Relaxed structures: Pa-3 MgTe2(110) on Pn-3m Cu2O(110)

1 cell of MgTe2(110) on 3 of Cu2O(110), with [001] along [1-11]; the film is strained by +4.3% and +4.3% in the plane and −2.3% along its normal. The learned potential PET-MAD placed the film on the substrate, for up to three pairs of terminations. DFT then relaxed up to 6 Å on each side of the interface, with the rest of the substrate held and the rest of the film rigid, and the same atoms of each slab alone.

The interface (96 Cu, 18 Mg, 48 O and 36 Te atoms), relaxed in r2SCAN+rVV10:
198
Lattice="4.2398 5.996 0 -8.4796 5.996 0 0 0 60.48" pbc="T T F"
Cu -2.422 3.002 7.879
Cu 1.818 3.002 7.879
Cu -2.422 8.998 7.879
O -4.191 3.002 8.532
O 0.049 3.002 8.532
O -4.191 8.998 8.532
O -6.235 6.001 8.561
O -1.995 6.001 8.561
O 2.245 6.001 8.561
Cu -0.877 1.411 8.69
Cu -5.115 4.595 8.694
Cu -0.875 4.595 8.694
Cu -5.117 7.407 8.69
Cu -0.877 7.407 8.69
Cu -5.115 10.591 8.694
Cu -7.337 6.001 10.008
Cu -3.097 6.001 10.008
Cu 1.143 6.001 10.008
Cu -3.316 2.997 10.195
Cu 0.923 2.997 10.195
Cu -3.316 8.993 10.195
Cu -5.236 4.486 11.546
Cu -0.996 4.486 11.546
O -8.429 6.001 11.508
O -4.189 6.001 11.508
O 0.05 6.001 11.508
Cu -5.236 10.482 11.546
Cu -1 1.518 11.551
O -2.087 3.004 11.575
Cu -5.24 7.514 11.551
Cu -1 7.514 11.551
O -6.327 9 11.575
O -2.087 9 11.575
Cu -3.18 2.998 13.03
Cu 1.06 2.998 13.03
Cu -7.42 5.996 13.03
Cu -3.18 5.996 13.03
Cu 1.06 5.996 13.03
Cu -3.18 8.994 13.03
Cu -1.06 1.499 14.529
O -4.24 2.998 14.529
O 0 2.998 14.529
Cu -5.3 4.497 14.529
Cu -1.06 4.497 14.529
Cu 3.18 4.497 14.529
O -6.36 5.996 14.529
O -2.12 5.996 14.529
O 2.12 5.996 14.529
Cu -5.3 7.495 14.529
Cu -1.06 7.495 14.529
O -4.24 8.994 14.529
Cu -3.18 2.998 16.028
Cu 1.06 2.998 16.028
Cu -7.42 5.996 16.028
Cu -3.18 5.996 16.028
Cu 1.06 5.996 16.028
Cu -3.18 8.994 16.028
O 0 0 17.527
Cu -1.06 1.499 17.527
O -2.12 2.998 17.527
O 2.12 2.998 17.527
Cu -5.3 4.497 17.527
Cu -1.06 4.497 17.527
Cu 3.18 4.497 17.527
O -4.24 5.996 17.527
O 0 5.996 17.527
Cu -5.3 7.495 17.527
Cu -1.06 7.495 17.527
O -2.12 8.994 17.527
Cu -3.18 2.998 19.026
Cu 1.06 2.998 19.026
Cu -7.42 5.996 19.026
Cu -3.18 5.996 19.026
Cu 1.06 5.996 19.026
Cu -3.18 8.994 19.026
Cu -1.06 1.499 20.525
O -4.24 2.998 20.525
O 0 2.998 20.525
Cu -5.3 4.497 20.525
Cu -1.06 4.497 20.525
Cu 3.18 4.497 20.525
O -6.36 5.996 20.525
O -2.12 5.996 20.525
O 2.12 5.996 20.525
Cu -5.3 7.495 20.525
Cu -1.06 7.495 20.525
O -4.24 8.994 20.525
Cu -3.18 2.998 22.024
Cu 1.06 2.998 22.024
Cu -7.42 5.996 22.024
Cu -3.18 5.996 22.024
Cu 1.06 5.996 22.024
Cu -3.18 8.994 22.024
O 0 0 23.523
Cu -1.06 1.499 23.523
O -2.12 2.998 23.523
O 2.12 2.998 23.523
Cu -5.3 4.497 23.523
Cu -1.06 4.497 23.523
Cu 3.18 4.497 23.523
O -4.24 5.996 23.523
O 0 5.996 23.523
Cu -5.3 7.495 23.523
Cu -1.06 7.495 23.523
O -2.12 8.994 23.523
Cu -3.18 2.998 25.022
Cu 1.06 2.998 25.022
Cu -7.42 5.996 25.022
Cu -3.18 5.996 25.022
Cu 1.06 5.996 25.022
Cu -3.18 8.994 25.022
Cu -5.301 4.499 26.443
O 2.243 6.015 26.406
O -0.078 8.957 26.447
Cu -0.949 1.547 26.465
Cu -1.061 4.505 26.521
O -6.286 6.033 26.462
Cu -5.217 7.499 26.531
Cu -1.158 7.461 26.461
Cu -5.235 10.467 26.463
O 0.104 3.067 26.599
O -2.222 5.954 26.583
O -4.158 8.974 26.567
Cu 0.997 6.092 27.749
Cu -7.508 5.986 27.819
Cu -3.196 3.005 27.896
Cu -3.051 9.112 28.037
Cu 1.181 2.813 28.109
Cu -3.023 6.064 28.268
O -0.307 6.18 29.043
Cu -1.171 1.342 29.202
Cu -1.096 4.503 29.171
O 4.069 5.813 29.206
Cu -5.364 10.255 29.226
O -2.078 2.94 29.336
Cu -1.068 7.85 29.332
O -2.013 9.42 29.52
Cu -4.829 4.629 29.61
Cu -4.899 7.344 29.607
O -6.215 8.657 29.625
O -3.64 6.036 30.04
Cu 0.986 6.174 30.411
Cu -2.957 10.852 30.421
Cu -3.357 2.794 30.796
Mg 1.965 2.857 31.558
Te -0.53 4.147 31.699
Mg -3.097 5.769 31.959
Te 2.348 5.768 32.364
Te -7.569 6.295 32.358
Te -4.457 3.471 32.92
Te -4.21 8.202 33.242
Mg -2.594 10.595 34.496
Te -0.489 3.391 34.643
Te -1.257 6.066 34.628
Mg 1.289 7.622 34.567
Te -5.313 7.044 35.549
Te 3.096 5.509 35.844
Te -3.525 3.224 36.968
Mg 1.441 3.186 36.97
Mg -2.803 6.185 36.965
Te -2.077 9.152 36.961
Te -0.214 0.848 38.09
Te -0.209 5.346 38.275
Te -4.483 6.361 39.404
Mg 1.438 7.687 39.396
Te -5.351 9.015 39.397
Mg -2.795 10.687 39.399
Te -1.148 4.032 40.521
Te -1.152 8.53 40.707
Mg 1.437 3.187 41.83
Te -7.764 6.223 41.833
Mg -2.799 6.184 41.834
Te 2.163 6.154 41.825
Te -4.453 3.846 42.955
Te -4.449 8.344 43.139
Te -0.243 3.363 44.268
Te -1.111 6.017 44.262
Mg 1.445 7.689 44.264
Mg -2.802 10.685 44.261
Te -5.388 7.03 45.385
Te 3.088 5.532 45.572
Te -3.525 3.224 46.698
Mg 1.441 3.186 46.699
Mg -2.803 6.185 46.695
Te -2.077 9.152 46.69
Te -0.226 0.817 47.854
Te -0.225 5.318 47.934
Te -4.534 6.373 49.003
Te -5.266 9.052 49.091
Mg 1.353 7.541 49.156
Mg -2.793 10.738 49.235
Te -1.316 4.04 50.195
Te -1.126 8.658 50.651
Mg 1.214 3.184 51.031
Mg -2.822 6.152 51.201
Te 2.11 6.003 51.528
Te -7.826 6.346 51.596
Te -4.117 4.092 52.71

The strained slab of Pa-3 MgTe2(110) alone (18 Mg and 36 Te atoms), relaxed in r2SCAN+rVV10:
54
Lattice="4.2398 5.996 0 -8.4796 5.996 0 0 0 35.84" pbc="T T F"
Te -1.459 8.252 7.024
Te 2.182 6 8.13
Te -7.752 6.311 8.181
Mg -2.791 6.203 8.504
Mg 1.614 3.158 8.698
Te -4.492 3.686 9.1
Te -4.327 8.29 9.534
Mg 1.403 7.587 10.508
Mg -2.752 10.795 10.57
Te -0.36 3.285 10.661
Te -1.11 5.96 10.733
Te -5.4 7.025 11.79
Te 3.065 5.528 11.897
Te -2.11 9.117 13.048
Te -3.557 3.19 13.056
Mg 1.409 3.152 13.058
Mg -2.836 6.15 13.053
Te -0.246 0.814 14.178
Te -0.241 5.311 14.363
Te -4.515 6.326 15.492
Mg 1.406 7.652 15.484
Te -5.383 8.98 15.485
Mg -2.827 10.653 15.487
Te -1.181 3.997 16.609
Te -1.184 8.495 16.795
Mg 1.404 3.152 17.918
Mg -2.831 6.15 17.922
Te 2.13 6.119 17.913
Te -7.796 6.188 17.921
Te -4.486 3.812 19.042
Te -4.481 8.309 19.227
Te -1.144 5.982 20.349
Mg -2.834 10.65 20.349
Te -0.275 3.328 20.356
Mg 1.413 7.655 20.352
Te -5.42 6.995 21.473
Te 3.056 5.497 21.66
Te -3.557 3.19 22.785
Mg 1.409 3.152 22.787
Mg -2.836 6.15 22.783
Te -2.11 9.117 22.778
Te -0.258 0.782 23.942
Te -0.257 5.284 24.022
Te -4.566 6.338 25.091
Mg 1.321 7.506 25.244
Te -5.298 9.018 25.179
Mg -2.825 10.703 25.323
Te -1.348 4.006 26.283
Te -1.158 8.623 26.739
Mg 1.182 3.15 27.119
Mg -2.855 6.118 27.289
Te 2.077 5.968 27.616
Te -7.859 6.312 27.683
Te -4.15 4.058 28.798
